Relaxed structures: amorphous Zr69Al18Ta13 oxide

A learned potential made each cell by melting and quenching, and DFT then relaxed it at 0 K.

A cell of the glass, with its volume free (Al6O65Ta4Zr23), relaxed in r2SCAN+rVV10:
98
Lattice="10.6447 0 0 0 10.6447 0 0 0 10.6447" pbc="T T T"
Zr 4.289 5.394 0.03
O 8.917 0.131 0.315
O 3.66 1.401 0.418
O 6.967 1.572 0.4
Al 5.302 2.139 0.57
Zr 1.41 2.938 0.61
O 0.994 8.013 0.729
O 1.471 0.766 1.129
O 9.075 8.378 1.061
Zr 10.581 9.93 1.131
O 5.479 3.869 1.18
Zr 10.339 6.489 1.201
O 0.769 4.737 1.325
O 6.486 8.857 1.273
Ta 8.534 1.845 1.385
O 8.338 3.774 1.364
O 3.28 6.279 1.537
O 5.884 6.318 1.494
Zr 4.659 7.999 1.936
Ta 6.989 4.887 2.077
O 8.486 6.214 2.136
O 3.185 9.438 2.067
O 5.242 1.146 2.271
O 2.473 2.934 2.377
Zr 3.237 0.96 2.46
O 9.954 1.052 2.473
Zr 7.741 8.254 2.937
Zr 2.549 4.979 2.958
O 7.595 2.009 3.124
O 1.018 6.779 3.07
O 0.165 9.306 3.056
O 5.609 9.241 3.53
O 8.184 10.062 3.637
O 3.767 7.365 3.792
Zr 2.108 8.667 3.796
O 7.029 4.575 3.89
O 1.856 0.25 3.965
Zr 6.314 0.485 3.987
O 3.995 4.414 4.141
O 1.111 4.643 4.299
O 6.6 7.17 4.291
Zr 10.23 0.124 4.447
O 9.068 7.322 4.483
O 4.373 1.438 4.622
Ta 0.092 6.448 4.75
Zr 8.225 3.095 4.838
O 10.073 2.173 5.118
O 9.451 4.821 5.104
Al 4.023 3.109 5.247
O 0.874 8.091 5.324
O 3.389 9.297 5.358
Zr 5.146 8.183 5.452
O 7.285 1.48 5.607
Zr 7.733 6.099 5.707
O 2.382 2.549 5.78
Zr 2.826 0.489 5.871
Zr 0.7 3.658 6.032
O 6.203 9.879 5.987
O 9.216 10.028 6.097
O 0.97 0.083 6.404
O 7.305 4.15 6.357
O 0.851 5.789 6.384
O 6.148 6.832 6.8
O 4.636 3.365 6.862
Zr 7.625 0.112 7.212
O 8.937 6.472 7.326
O 3.798 0.774 7.665
O 4.492 8.42 7.69
O 10.156 3.866 7.815
O 1.957 4.16 7.763
Zr 10.581 9.674 7.792
O 9.76 1.08 8.122
Zr 6.246 3.772 8.069
O 7.455 2.038 8.191
O 0.993 7.903 8.222
Zr 0.763 5.819 8.355
Al 4.599 10.021 8.431
Zr 3.264 2.831 8.475
Al 5.52 7.196 8.543
O 8.734 9.373 8.526
Ta 9.175 2.67 8.852
O 5.226 5.45 8.855
O 6.294 10.179 8.88
Al 8.385 6.145 8.95
O 7.915 4.423 9.156
O 1.692 1.879 9.332
O 5.116 2.768 9.437
O 7.145 7.337 9.419
O 2.367 6.153 9.507
O 3.436 9.851 9.726
O 0.89 9.979 9.726
Zr 2.31 8.126 9.842
O 9.919 6.123 9.877
Al 2.297 0.457 10.186
O 2.935 3.886 10.347
O 4.436 7.532 10.258
Zr 7.592 9.262 10.272
O 9.954 2.552 10.614

A cell of the glass, with its volume free (Al6O65Ta4Zr23), relaxed in r2SCAN+rVV10:
98
Lattice="10.6102 0 0 0 10.6102 0 0 0 10.6102" pbc="T T T"
O 0.028 7.873 0.024
O 9.84 10.53 0.231
Ta 8.042 10.24 0.274
O 6.149 4.978 0.475
Zr 6.873 7.084 0.503
O 4.842 7.427 0.729
Al 1.068 6.857 0.98
O 2.775 3.138 1.379
O 8.392 3.534 1.359
O 1.927 0.098 1.543
O 7.13 8.908 1.482
Zr 3.669 1.337 1.645
O 0.185 5.551 1.692
O 7.762 0.627 1.941
O 1.976 8.027 1.935
Ta 6.666 4.297 2.189
O 3.303 5.552 2.184
O 5.201 3.091 2.271
O 7.369 6.16 2.369
Zr 3.828 7.422 2.623
O 4.903 0.342 2.933
Zr 8.726 1.912 3.229
O 10.604 2.896 3.24
O 10.208 9.01 3.31
Zr 1.426 9.608 3.253
Zr 6.579 9.842 3.385
Zr 3.642 4.095 3.51
Zr 10.509 5.024 3.526
O 5.575 7.98 3.547
O 2.966 2.116 3.613
O 7.62 3.428 3.818
O 5.688 5.022 3.84
O 3.303 9.261 3.984
O 0.838 6.607 4.21
O 1.725 4.274 4.449
O 7.572 0.609 4.506
Zr 7.008 6.725 4.538
O 7.898 8.488 4.487
O 9.074 6.111 4.641
O 3.474 6.744 4.636
O 1.408 0.508 4.697
Zr 3.698 0.7 4.906
O 9.683 1.547 4.957
Ta 0.887 2.406 5.037
Zr 9.973 8.051 5.074
O 5.323 1.948 5.345
O 5.351 10.043 5.426
Zr 6.187 3.78 5.614
O 4.13 4.301 5.597
O 1.32 8.61 5.557
Zr 4.093 8.341 5.81
Zr 1.953 6.08 5.922
Al 8.593 0.525 5.994
O 10.349 3.939 5.952
O 2.619 2.184 6.114
O 7.522 5.131 6.121
O 5.904 7.413 6.193
O 9.746 9.824 6.164
Al 6.081 0.765 6.511
Al 9.269 5.381 6.483
O 3.121 10.088 6.673
O 0.103 6.599 6.754
O 0.38 1.613 6.937
O 7.568 1.947 6.854
Zr 1.022 10.179 6.929
O 7.325 10.158 7.056
O 1.975 4.601 7.337
O 3.174 7.14 7.315
O 8.489 7.277 7.275
Zr 3.683 3.333 7.434
O 5.634 3.918 7.612
O 4.872 1.291 7.758
Zr 6.858 8.343 7.787
Zr 0.467 3.296 8.063
O 9.636 4.969 8.266
O 0.287 8.892 8.4
O 4.955 8.885 8.375
Al 7.755 2.138 8.615
Zr 9.879 7.176 8.751
Zr 3.8 10.552 8.823
O 1.759 0.277 8.859
O 2.35 2.819 8.989
O 9.425 2.477 9.111
O 6.07 6.598 9.08
Al 5.91 4.779 9.205
O 7.369 3.713 9.342
O 4.098 4.863 9.341
Zr 3.882 7.167 9.33
O 7.284 0.797 9.661
O 7.907 8.561 9.696
O 2.896 8.844 9.911
O 0.399 4.065 10.154
Ta 9.092 4.192 10.248
O 8.652 6.041 10.315
O 2.155 6.292 10.293
Zr 1.067 9.672 10.322
O 4.355 0.791 10.521
Zr 2.457 4.254 10.463

A cell of the glass, with its volume free (Al6O65Ta4Zr23), relaxed in r2SCAN+rVV10:
98
Lattice="10.5793 0 0 0 10.5793 0 0 0 10.5793" pbc="T T T"
O 6.335 9.508 0.043
O 10.389 5.628 0.145
O 8.832 0.099 0.312
Ta 7.044 0.637 0.356
O 0.882 3.245 0.591
O 9.136 8.035 0.64
O 5.206 1.576 0.731
O 7.471 2.729 0.708
Zr 3.384 6.917 0.744
Zr 9.422 3.363 1.193
Al 1.077 4.962 1.271
O 8.227 5.202 1.297
Al 0.73 0.358 1.574
Zr 3.928 0.207 1.757
O 5.837 4.428 1.884
O 10.072 1.535 2.055
O 1.918 6.296 2.136
O 3.044 8.607 2.111
O 0.4 9.276 2.073
O 4.873 6.834 2.226
O 2.206 0.831 2.271
Al 9.286 8.588 2.33
Zr 6.865 6.34 2.369
O 7.101 0.793 2.46
O 10.527 4.479 2.631
O 7.531 8.222 2.685
Zr 6.264 2.706 2.759
O 5.139 9.685 2.965
O 4.481 1.675 3.248
O 10.004 7.217 3.23
O 8.338 2.994 3.291
Al 4.402 8.131 3.319
Zr 1.383 7.835 3.372
O 9.03 10.028 3.423
Ta 9.205 1.312 3.828
Zr 6.978 9.762 3.987
O 7.584 5.754 4.126
Zr 9.765 5.47 4.338
O 3.198 7.833 4.644
O 5.717 7.992 4.654
O 0.237 1.371 4.835
O 5.657 3.074 4.832
O 1.201 6.153 4.8
Ta 4.116 1.669 5.131
O 7.966 0.923 5.199
O 3.117 0.011 5.294
O 5.641 0.121 5.414
O 2.54 2.681 5.408
O 0.385 9.078 5.468
Al 0.81 2.765 5.811
O 10.114 3.967 5.815
O 7.76 9.003 5.846
O 9.12 6.7 5.889
Zr 7.025 6.922 6.028
Zr 4.569 9.077 6.179
Zr 2.528 6.612 6.3
Zr 1.373 10.532 6.434
Zr 5.883 3.688 6.765
O 4.072 4.778 6.843
O 7.33 5.003 6.812
Zr 9.629 8.298 6.947
O 4.819 1.857 7
O 5.151 7.327 7.095
O 2.771 8.654 7.068
Zr 7.235 0.365 7.151
O 7.677 2.457 7.24
O 0.729 6.924 7.223
O 0.589 1.845 7.315
Zr 9.049 3.809 7.831
O 7.527 7.582 7.912
O 5.495 9.835 7.907
O 2.761 0.474 8.016
O 0.566 9.516 8.087
O 8.695 9.952 8.171
O 2.696 6.322 8.333
O 0.597 4.393 8.404
O 5.487 3.541 8.9
Zr 3.629 4.611 8.899
Zr 4.48 1.343 9.048
O 9.712 7.305 8.968
O 6.623 1.112 9.121
Ta 0.841 6.216 9.073
Zr 6.035 8.056 9.141
Zr 2.522 9.299 9.104
O 2.967 2.755 9.337
O 8.222 4.94 9.3
Zr 0.936 2.209 9.382
O 9.548 2.649 9.517
O 4.055 8.083 9.792
Zr 9.932 9.344 9.867
O 1.401 7.926 10.153
O 0.846 0.276 10.34
O 4.737 5.577 10.26
O 3.581 10.556 10.313
Al 8.768 6.42 10.427
Zr 6.535 4.521 10.461
O 2.247 5.335 10.461
O 6.911 6.726 10.574

A cell of the glass, with its volume free (Al5O64Ta5Zr22), relaxed in r2SCAN+rVV10:
96
Lattice="10.5988 0 0 0 10.5988 0 0 0 10.5988" pbc="T T T"
O 5.623 2.84 0.081
O 0.923 5.245 0.056
O 3.767 5.362 0.109
Zr 7.781 2.478 0.182
Al 0.283 1.964 0.335
O 9.833 0.405 0.435
O 9.676 3.281 0.437
Zr 3.004 9.302 0.362
O 7.876 8.423 0.457
O 1.913 7.632 0.562
Zr 5.712 4.971 0.652
O 2.012 2.516 0.769
O 4.892 8.675 0.89
O 4.119 1.103 1.211
Zr 2.389 4.503 1.254
O 8.886 6.106 1.347
O 10.242 8.522 1.375
O 7.104 1.168 1.528
O 1.755 10.411 1.685
Al 8.651 7.886 1.949
O 7.068 3.804 1.99
O 6.205 6.436 2.068
O 4.302 3.927 2.21
O 0.317 1.752 2.328
Ta 2.506 1.424 2.471
Zr 1.258 7.573 2.477
Zr 10.166 10.432 2.452
Zr 5.736 2.178 2.575
O 3.092 8.386 2.641
O 1.957 5.766 2.796
Ta 4.879 7.676 2.793
O 8.362 9.537 2.855
Zr 8.184 5.143 3.089
O 2.108 3.223 3.336
O 9.74 4.059 3.472
O 8.998 7.143 3.54
O 4.1 1.249 3.619
O 5.782 9.028 3.574
O 0.598 9.071 3.719
Al 7.154 10.041 4.018
O 4.404 6.39 4.081
O 6.699 1.127 4.194
Zr 0.223 2.639 4.304
O 5.746 3.555 4.317
Zr 3.753 4.416 4.271
O 1.813 0.877 4.381
O 9.937 0.689 4.486
O 7.724 5.612 5.016
Zr 8.643 7.541 5.503
Ta 0.611 10.029 5.474
O 2.242 4.898 5.575
O 7.475 9.18 5.564
Zr 3.668 0.712 5.664
Zr 6.639 2.515 5.827
O 3.709 2.901 5.767
O 8.726 3.126 5.797
O 2.394 9.52 5.944
O 10.155 5.861 6.046
O 10.239 8.533 6.032
O 4.831 9.68 6.191
O 0.599 2.806 6.326
O 7.96 0.969 6.632
Al 1.234 5.873 6.562
Ta 8.648 4.82 6.697
O 5.432 1.342 6.87
O 4.396 6.272 6.967
Zr 3.735 8.176 7.131
O 0.095 0.223 7.201
O 6.745 4.228 7.159
O 1.81 7.362 7.248
O 2.515 1.138 7.269
Zr 2.392 3.286 7.251
O 7.944 6.606 7.335
Zr 6.607 10.221 7.269
Zr 9.552 1.927 7.583
Zr 6.063 6.064 7.942
O 5.84 8.222 7.935
O 1.575 5.026 8.113
O 9.466 4.149 8.252
Al 1.441 0.378 8.53
O 7.975 9.467 8.748
O 3.706 2.888 8.824
O 8.227 1.751 9.047
O 0.547 1.821 9.132
O 3.374 8.248 9.127
O 5.574 0.086 9.298
Zr 1.588 6.833 9.286
O 0.929 9.415 9.321
O 10.13 7.078 9.411
O 2.872 0.357 9.709
Ta 4.424 1.534 9.865
O 5.961 6.586 9.878
Zr 6.255 8.634 9.949
Zr 9.609 9.146 9.912
O 7.467 4.544 10.09
Zr 9.477 5.199 10.225

A cell of the glass, with its volume free (Al7O69Ta5Zr23), relaxed in r2SCAN+rVV10:
104
Lattice="10.8507 0 0 0 10.8507 0 0 0 10.8507" pbc="T T T"
O 10.236 8.278 0.149
O 2.877 2.658 0.157
Zr 6.766 2.394 0.289
Zr 6.269 5.833 0.254
Ta 10.365 2.2 0.447
O 1.321 5.664 0.389
Zr 6.791 9.609 0.451
O 3.381 7.873 0.699
Zr 0.537 9.938 0.719
O 9.736 4.267 0.799
O 6.132 7.772 1.046
O 7.022 0.596 1.242
O 9.924 0.427 1.271
O 6.746 4.123 1.44
O 2.005 0.307 1.799
O 8.161 6.249 1.82
O 4.961 9.716 1.795
O 5.028 2.394 1.912
O 8.626 2.428 1.941
Zr 2.982 2.1 2.001
O 0.692 2.739 1.964
O 8.241 9.305 2.095
Ta 8.545 4.43 2.305
Ta 4.533 7.757 2.276
O 5.3 5.982 2.398
O 0.924 9.007 2.522
Zr 8.511 0.494 2.831
Al 8.435 7.713 2.792
O 3.16 4.001 3.163
Zr 5.384 4.003 3.167
O 3.023 6.854 3.25
Al 5.15 10.352 3.4
O 9.923 7.282 3.618
O 9.757 4.23 3.727
O 10.398 0.105 3.818
O 3.811 0.531 3.778
Zr 1.594 10.635 3.79
Zr 0.794 3.503 3.913
O 7.323 4.124 3.902
Zr 1.085 7.543 3.885
O 6.767 10.607 4.018
O 4.879 8.667 4.082
O 1.924 1.854 4.153
O 1.142 5.451 4.27
O 7.573 7.759 4.375
Ta 3.086 5.399 4.729
O 2.351 9.03 4.703
O 8.549 1.577 4.774
O 5.081 2.777 4.859
O 4.955 5.319 4.931
Al 7.168 9.314 5.15
Zr 3.6 1.709 5.534
Zr 8.558 3.522 5.493
O 10.699 2.868 5.695
Zr 9.205 7.347 5.688
O 8.843 9.566 5.742
Zr 9.93 0.415 5.817
O 2.791 3.843 5.829
O 0.318 7.64 5.803
O 1.079 0.113 6.058
O 2.887 6.793 6.074
Zr 3.984 8.73 6.127
O 9.018 5.407 6.21
O 4.316 10.729 6.302
O 6.206 9 6.583
O 7.024 3.663 6.824
Zr 5.102 4.202 6.796
O 4.721 2.117 7.31
O 6.141 5.921 7.412
O 8.233 7.483 7.544
O 2.422 9.122 7.546
Zr 1.369 7.244 7.61
O 7.423 0.846 7.75
Zr 0.444 3.425 7.657
O 0.857 5.308 7.703
O 9.189 3.31 7.806
O 10.213 0.892 7.854
O 1.95 2.054 7.874
Al 6.392 7.635 7.893
Zr 5.566 0.317 8.029
O 4.634 8.056 8.044
Zr 7.93 5.185 8.193
Zr 1.356 0.058 8.26
O 10.636 8.462 8.273
O 3.907 4.264 8.399
Al 8.75 1.693 8.48
O 3.415 0.245 8.889
Zr 3.586 2.498 9.186
O 2.522 7.113 9.244
Ta 9.232 7.98 9.441
O 9.591 5.977 9.467
Zr 3.54 8.983 9.525
O 7.129 7.036 9.574
O 5.501 9.827 9.709
O 5.51 1.767 9.75
O 0.209 3.43 9.76
O 7.061 4.278 9.804
O 8.197 9.517 9.817
O 1.638 9.603 9.948
O 0.518 0.936 10.247
O 8.642 1.968 10.21
Al 10.78 5.073 10.458
O 4.419 5.535 10.741
Al 2.833 6.28 10.755
